Relaxed structures: P63/mmc Cd(10-11) on Fm-3m CdO(100)

5 cells of Cd(10-11) on 8 of CdO(100), with [1-10-1] along [01-3]; the film is strained by −0.2% and −2.7% in the plane and +1.9% along its normal. The learned potential PET-MAD placed the film on the substrate, for up to three pairs of terminations. DFT then relaxed up to 6 Å on each side of the interface, with the rest of the substrate held and the rest of the film rigid, and the same atoms of each slab alone.

The interface (Cd130O80), relaxed in r2SCAN+rVV10:
210
Lattice="3.3274 6.6548 0 -9.9822 6.6548 0 0 0 48" pbc="T T F"
Cd -1.663 1.662 6.901
O -3.328 3.326 6.894
O 0 3.326 6.894
Cd -4.99 4.989 6.901
Cd -1.663 4.989 6.901
Cd 1.665 4.989 6.901
O -6.655 6.654 6.894
O -3.328 6.654 6.894
O 0 6.654 6.894
O 3.327 6.654 6.894
Cd -8.318 8.317 6.901
Cd -4.99 8.317 6.901
Cd -1.663 8.317 6.901
O -6.655 9.981 6.894
O -3.328 9.981 6.894
Cd -4.99 11.644 6.901
O -1.668 1.662 9.237
Cd -3.33 3.325 9.225
Cd -0.003 3.325 9.225
O -4.995 4.989 9.237
O -1.668 4.989 9.237
O 1.66 4.989 9.237
Cd -6.657 6.652 9.225
Cd -3.33 6.652 9.225
Cd -0.003 6.652 9.225
Cd 3.325 6.652 9.225
O -8.322 8.317 9.237
O -4.995 8.317 9.237
O -1.668 8.317 9.237
Cd -6.657 9.98 9.225
Cd -3.33 9.98 9.225
O -4.995 11.644 9.237
O 0 0 11.565
Cd -1.664 1.664 11.565
O -3.327 3.327 11.565
O 0 3.327 11.565
Cd -4.991 4.991 11.565
Cd -1.664 4.991 11.565
Cd 1.664 4.991 11.565
O -6.655 6.655 11.565
O -3.327 6.655 11.565
O 0 6.655 11.565
Cd -8.319 8.319 11.565
Cd -4.991 8.319 11.565
Cd -1.664 8.319 11.565
O -6.655 9.982 11.565
O -3.327 9.982 11.565
Cd -4.991 11.646 11.565
Cd 0 0 13.918
O -1.664 1.664 13.918
Cd -3.327 3.327 13.918
Cd 0 3.327 13.918
O -4.991 4.991 13.918
O -1.664 4.991 13.918
O 1.664 4.991 13.918
Cd -6.655 6.655 13.918
Cd -3.327 6.655 13.918
Cd 0 6.655 13.918
O -8.319 8.319 13.918
O -4.991 8.319 13.918
O -1.664 8.319 13.918
Cd -6.655 9.982 13.918
Cd -3.327 9.982 13.918
O -4.991 11.646 13.918
O 0 0 16.271
Cd -1.664 1.664 16.271
O -3.327 3.327 16.271
O 0 3.327 16.271
Cd -4.991 4.991 16.271
Cd -1.664 4.991 16.271
Cd 1.664 4.991 16.271
O -6.655 6.655 16.271
O -3.327 6.655 16.271
O 0 6.655 16.271
Cd -8.319 8.319 16.271
Cd -4.991 8.319 16.271
Cd -1.664 8.319 16.271
O -6.655 9.982 16.271
O -3.327 9.982 16.271
Cd -4.991 11.646 16.271
Cd 0 0 18.624
O -1.664 1.664 18.624
Cd -3.327 3.327 18.624
Cd 0 3.327 18.624
O -4.991 4.991 18.624
O -1.664 4.991 18.624
O 1.664 4.991 18.624
Cd -6.655 6.655 18.624
Cd -3.327 6.655 18.624
Cd 0 6.655 18.624
O -8.319 8.319 18.624
O -4.991 8.319 18.624
O -1.664 8.319 18.624
Cd -6.655 9.982 18.624
Cd -3.327 9.982 18.624
O -4.991 11.646 18.624
O 0 0 20.977
Cd -1.664 1.664 20.977
O -3.327 3.327 20.977
O 0 3.327 20.977
Cd -4.991 4.991 20.977
Cd -1.664 4.991 20.977
Cd 1.664 4.991 20.977
O -6.655 6.655 20.977
O -3.327 6.655 20.977
O 0 6.655 20.977
Cd -8.319 8.319 20.977
Cd -4.991 8.319 20.977
Cd -1.664 8.319 20.977
O -6.655 9.982 20.977
O -3.327 9.982 20.977
Cd -4.991 11.646 20.977
Cd 0 0 23.329
O -1.664 1.664 23.329
Cd -3.327 3.327 23.329
Cd 0 3.327 23.329
O -4.991 4.991 23.329
O -1.664 4.991 23.329
O 1.664 4.991 23.329
Cd -6.655 6.655 23.329
Cd -3.327 6.655 23.329
Cd 0 6.655 23.329
O -8.319 8.319 23.329
O -4.991 8.319 23.329
O -1.664 8.319 23.329
Cd -6.655 9.982 23.329
Cd -3.327 9.982 23.329
O -4.991 11.646 23.329
Cd -1.667 1.656 25.642
Cd -4.985 5.002 25.641
Cd 1.654 4.994 25.647
Cd -8.325 8.328 25.641
Cd -4.982 8.321 25.632
Cd -4.988 11.645 25.636
O -3.329 3.326 25.709
O -0.001 3.331 25.71
Cd -1.664 4.991 25.659
O -0.01 6.647 25.712
O -6.664 6.67 25.683
O -3.313 6.654 25.724
Cd -1.664 8.313 25.657
O -6.663 9.99 25.699
O -3.318 9.983 25.699
O -6.65 13.303 25.7
Cd -0.013 0.012 27.985
O -1.661 1.629 28.006
Cd -3.317 3.319 27.982
Cd -0.036 3.325 28.014
O -5.007 5.014 28.015
Cd -3.293 6.646 28.045
Cd -6.648 6.667 27.959
Cd -0.025 6.652 28.024
O -4.987 8.341 27.995
Cd -6.658 10.004 27.985
Cd -3.303 9.985 27.991
O -4.992 11.665 28.038
O -1.646 4.99 28.123
O 1.642 4.973 28.08
O -8.312 8.341 28.076
O -1.669 8.31 28.115
Cd -5.005 8.308 30.266
Cd -4.903 11.769 30.343
Cd -4.968 5.035 30.41
Cd 1.715 5.123 30.386
Cd -8.406 8.319 30.375
Cd -1.665 1.512 30.502
Cd -2.102 4.451 30.541
Cd -1.245 8.733 30.495
Cd -3.127 6.842 31.838
Cd -6.635 10.04 31.872
Cd -0.264 6.418 32.022
Cd -3.382 9.944 32.017
Cd -6.576 6.759 32.145
Cd -0.024 3.318 32.168
Cd -9.736 6.667 32.368
Cd -3.107 3.457 33.648
Cd -5.491 8.827 34.147
Cd -4.478 5.991 34.22
Cd 1.461 7.524 34.199
Cd -7.244 11.355 34.334
Cd -1.625 7.527 34.539
Cd -8.848 8.805 34.626
Cd -0.325 4.835 34.695
Cd -7.572 6.157 34.748
Cd -2.765 10.198 34.744
Cd -1.315 2.658 36.548
Cd -2.646 5.32 36.548
Cd -9.966 6.651 36.548
Cd -3.977 7.982 36.548
Cd -5.308 10.644 36.548
Cd 1.569 4.097 37.064
Cd -5.751 5.428 37.064
Cd 0.238 6.759 37.064
Cd -7.082 8.09 37.064
Cd -1.093 9.421 37.064
Cd 0.472 1.875 38.923
Cd -0.859 4.537 38.923
Cd -8.179 5.867 38.923
Cd -2.19 7.198 38.923
Cd -3.521 9.86 38.923
Cd -2.441 2.078 39.517
Cd -3.772 4.74 39.517
Cd 2.217 6.071 39.517
Cd -5.103 7.402 39.517
Cd -6.434 10.064 39.517
Cd 1.074 3.826 41.145
Cd -6.247 5.157 41.145
Cd -0.257 6.488 41.145
Cd -7.577 7.819 41.145
Cd -1.588 9.15 41.145

The strained slab of P63/mmc Cd(10-11) alone (Cd50), relaxed in r2SCAN+rVV10:
50
Lattice="3.3274 6.6548 0 -9.9822 6.6548 0 0 0 24" pbc="T T F"
Cd -1.348 0.991 6.519
Cd -2.679 3.653 6.519
Cd -4.01 6.315 6.519
Cd -5.341 8.977 6.519
Cd -6.672 11.639 6.519
Cd -5.29 4.005 7.846
Cd 0.699 5.336 7.845
Cd -6.621 6.667 7.846
Cd -0.631 7.998 7.846
Cd -7.952 9.329 7.846
Cd -0.788 2.941 8.714
Cd -2.119 5.603 8.714
Cd -9.439 6.934 8.714
Cd -3.45 8.265 8.714
Cd -4.781 10.927 8.714
Cd -3.301 3.351 10.343
Cd -4.631 6.013 10.343
Cd 1.358 7.344 10.343
Cd -5.962 8.675 10.343
Cd -7.293 11.337 10.343
Cd 1.06 2.196 11.042
Cd -0.271 4.858 11.042
Cd -7.591 6.189 11.042
Cd -1.602 7.52 11.042
Cd -2.933 10.181 11.042
Cd -1.308 2.671 12.855
Cd -2.639 5.333 12.855
Cd -9.959 6.664 12.855
Cd -3.97 7.995 12.855
Cd -5.301 10.656 12.855
Cd 1.576 4.11 13.372
Cd -5.745 5.441 13.372
Cd 0.245 6.772 13.372
Cd -7.075 8.103 13.372
Cd -1.086 9.434 13.372
Cd 0.479 1.887 15.23
Cd -0.852 4.549 15.23
Cd -8.173 5.88 15.23
Cd -2.183 7.211 15.23
Cd -3.514 9.873 15.23
Cd -2.434 2.091 15.824
Cd -3.765 4.753 15.824
Cd 2.224 6.084 15.824
Cd -5.096 7.415 15.824
Cd -6.427 10.077 15.824
Cd 1.08 3.839 17.453
Cd -6.24 5.17 17.453
Cd -0.25 6.501 17.453
Cd -7.571 7.832 17.453
Cd -1.581 9.163 17.453

The interface (Cd130O80), relaxed in r2SCAN+rVV10:
210
Lattice="3.3274 6.6548 0 -9.9822 6.6548 0 0 0 48" pbc="T T F"
Cd -1.663 1.662 7.105
O -3.328 3.326 7.097
O 0 3.326 7.097
Cd -4.99 4.989 7.105
Cd -1.663 4.989 7.105
Cd 1.665 4.989 7.105
O -6.655 6.654 7.097
O -3.328 6.654 7.097
O 0 6.654 7.097
O 3.327 6.654 7.097
Cd -8.318 8.317 7.105
Cd -4.99 8.317 7.105
Cd -1.663 8.317 7.105
O -6.655 9.981 7.097
O -3.328 9.981 7.097
Cd -4.99 11.644 7.105
O -1.668 1.662 9.441
Cd -3.33 3.325 9.428
Cd -0.003 3.325 9.428
O -4.995 4.989 9.441
O -1.668 4.989 9.441
O 1.66 4.989 9.441
Cd -6.657 6.652 9.428
Cd -3.33 6.652 9.428
Cd -0.003 6.652 9.428
Cd 3.325 6.652 9.428
O -8.322 8.317 9.441
O -4.995 8.317 9.441
O -1.668 8.317 9.441
Cd -6.657 9.98 9.428
Cd -3.33 9.98 9.428
O -4.995 11.644 9.441
O 0 0 11.769
Cd -1.664 1.664 11.769
O -3.327 3.327 11.769
O 0 3.327 11.769
Cd -4.991 4.991 11.769
Cd -1.664 4.991 11.769
Cd 1.664 4.991 11.769
O -6.655 6.655 11.769
O -3.327 6.655 11.769
O 0 6.655 11.769
Cd -8.319 8.319 11.769
Cd -4.991 8.319 11.769
Cd -1.664 8.319 11.769
O -6.655 9.982 11.769
O -3.327 9.982 11.769
Cd -4.991 11.646 11.769
Cd 0 0 14.122
O -1.664 1.664 14.122
Cd -3.327 3.327 14.122
Cd 0 3.327 14.122
O -4.991 4.991 14.122
O -1.664 4.991 14.122
O 1.664 4.991 14.122
Cd -6.655 6.655 14.122
Cd -3.327 6.655 14.122
Cd 0 6.655 14.122
O -8.319 8.319 14.122
O -4.991 8.319 14.122
O -1.664 8.319 14.122
Cd -6.655 9.982 14.122
Cd -3.327 9.982 14.122
O -4.991 11.646 14.122
O 0 0 16.475
Cd -1.664 1.664 16.475
O -3.327 3.327 16.475
O 0 3.327 16.475
Cd -4.991 4.991 16.475
Cd -1.664 4.991 16.475
Cd 1.664 4.991 16.475
O -6.655 6.655 16.475
O -3.327 6.655 16.475
O 0 6.655 16.475
Cd -8.319 8.319 16.475
Cd -4.991 8.319 16.475
Cd -1.664 8.319 16.475
O -6.655 9.982 16.475
O -3.327 9.982 16.475
Cd -4.991 11.646 16.475
Cd 0 0 18.827
O -1.664 1.664 18.827
Cd -3.327 3.327 18.827
Cd 0 3.327 18.827
O -4.991 4.991 18.827
O -1.664 4.991 18.827
O 1.664 4.991 18.827
Cd -6.655 6.655 18.827
Cd -3.327 6.655 18.827
Cd 0 6.655 18.827
O -8.319 8.319 18.827
O -4.991 8.319 18.827
O -1.664 8.319 18.827
Cd -6.655 9.982 18.827
Cd -3.327 9.982 18.827
O -4.991 11.646 18.827
O 0 0 21.18
Cd -1.664 1.664 21.18
O -3.327 3.327 21.18
O 0 3.327 21.18
Cd -4.991 4.991 21.18
Cd -1.664 4.991 21.18
Cd 1.664 4.991 21.18
O -6.655 6.655 21.18
O -3.327 6.655 21.18
O 0 6.655 21.18
Cd -8.319 8.319 21.18
Cd -4.991 8.319 21.18
Cd -1.664 8.319 21.18
O -6.655 9.982 21.18
O -3.327 9.982 21.18
Cd -4.991 11.646 21.18
Cd 0 0 23.533
O -1.664 1.664 23.533
Cd -3.327 3.327 23.533
Cd 0 3.327 23.533
O -4.991 4.991 23.533
O -1.664 4.991 23.533
O 1.664 4.991 23.533
Cd -6.655 6.655 23.533
Cd -3.327 6.655 23.533
Cd 0 6.655 23.533
O -8.319 8.319 23.533
O -4.991 8.319 23.533
O -1.664 8.319 23.533
Cd -6.655 9.982 23.533
Cd -3.327 9.982 23.533
O -4.991 11.646 23.533
Cd -1.67 1.648 25.845
Cd -4.988 4.983 25.849
Cd -8.32 8.329 25.835
Cd -1.672 8.319 25.845
O -3.308 3.327 25.894
O -0.009 3.332 25.893
Cd -1.672 4.992 25.866
Cd 1.656 4.992 25.858
O -3.34 6.647 25.91
O 0.001 6.629 25.894
O -6.661 6.656 25.877
Cd -4.987 8.326 25.858
O -6.656 10.002 25.903
O -3.348 9.999 25.903
Cd -4.99 11.636 25.861
O -6.648 13.289 25.882
Cd -6.675 6.652 28.139
O -1.67 8.313 28.14
O -1.667 1.597 28.196
Cd -3.353 3.304 28.197
Cd -0.001 3.311 28.181
O -5.004 4.997 28.184
Cd -3.3 6.67 28.232
Cd -0.056 6.662 28.22
O -8.325 8.329 28.158
O -5.005 8.367 28.226
Cd -6.659 10.008 28.22
Cd -3.314 9.963 28.246
Cd -6.635 13.291 28.175
O -1.657 4.949 28.291
O 1.667 5.019 28.287
O -5 11.643 28.342
Cd -1.39 1.522 30.507
Cd -5.55 8.047 30.513
Cd 1.443 4.836 30.616
Cd -4.982 5.213 30.575
Cd -1.554 4.485 30.727
Cd -8.022 5.626 30.726
Cd -8.47 8.521 30.671
Cd -0.694 9.18 31.024
Cd -2.736 7.06 31.221
Cd -3.498 9.845 31.586
Cd -6.403 10.235 32.232
Cd -0.12 6.493 32.507
Cd 3.109 6.515 32.556
Cd -1.903 2.321 33.296
Cd -3.314 4.904 33.258
Cd -4.766 7.623 33.36
Cd 0.924 3.941 33.612
Cd -7.775 7.846 33.624
Cd -6.437 5.104 33.723
Cd -1.749 8.865 33.805
Cd -5.725 12.066 35.198
Cd -1.409 4.226 35.526
Cd -4.28 9.583 35.517
Cd -0.221 1.424 35.557
Cd -2.822 6.79 35.568
Cd -4.663 4.283 36.023
Cd 1.326 5.614 36.023
Cd -5.994 6.945 36.023
Cd -0.005 8.276 36.023
Cd -7.325 9.607 36.023
Cd 0.18 3.374 37.997
Cd -1.151 6.036 37.997
Cd -8.471 7.367 37.997
Cd -2.482 8.698 37.997
Cd -3.813 11.36 37.997
Cd -2.958 3.462 38.455
Cd -4.289 6.124 38.455
Cd 1.701 7.455 38.455
Cd -5.62 8.786 38.455
Cd -6.951 11.448 38.455
Cd -5.331 3.933 40.514
Cd 0.658 5.264 40.514
Cd -6.662 6.595 40.514
Cd -0.673 7.926 40.514
Cd -7.993 9.257 40.514
Cd -1.115 2.7 40.928
Cd -2.446 5.362 40.928
Cd -9.766 6.693 40.928
Cd -3.777 8.024 40.928
Cd -5.108 10.686 40.928

The strained slab of P63/mmc Cd(10-11) alone (Cd50), relaxed in r2SCAN+rVV10:
50
Lattice="3.3274 6.6548 0 -9.9822 6.6548 0 0 0 24" pbc="T T F"
Cd -3.849 3.025 6.848
Cd 2.14 4.356 6.848
Cd -5.18 5.687 6.848
Cd 0.809 7.018 6.848
Cd -6.511 8.348 6.848
Cd 0.466 1.865 7.304
Cd -0.865 4.527 7.304
Cd -8.185 5.858 7.304
Cd -2.196 7.189 7.304
Cd -3.526 9.851 7.304
Cd -1.96 2.314 9.179
Cd -3.291 4.976 9.179
Cd 2.699 6.307 9.179
Cd -4.622 7.638 9.179
Cd -5.953 10.299 9.179
Cd 0.918 3.751 9.835
Cd -6.402 5.082 9.835
Cd -0.412 6.413 9.835
Cd -7.733 7.744 9.835
Cd -1.743 9.075 9.835
Cd -0.276 1.492 11.667
Cd -1.607 4.154 11.667
Cd -2.938 6.816 11.667
Cd -4.269 9.478 11.667
Cd -5.6 12.14 11.667
Cd -4.698 4.278 12.219
Cd 1.291 5.609 12.219
Cd -6.029 6.94 12.219
Cd -0.04 8.271 12.219
Cd -7.36 9.602 12.219
Cd 0.145 3.369 14.193
Cd -1.186 6.031 14.193
Cd -8.506 7.362 14.193
Cd -2.517 8.693 14.193
Cd -3.848 11.355 14.193
Cd -2.993 3.457 14.651
Cd -4.323 6.119 14.651
Cd 1.666 7.45 14.651
Cd -5.654 8.781 14.651
Cd -6.985 11.443 14.651
Cd -5.366 3.927 16.709
Cd 0.623 5.258 16.709
Cd -6.697 6.589 16.709
Cd -0.708 7.92 16.709
Cd -8.028 9.251 16.709
Cd -1.15 2.695 17.124
Cd -2.481 5.356 17.124
Cd -9.801 6.687 17.124
Cd -3.812 8.018 17.124
Cd -5.143 10.68 17.124
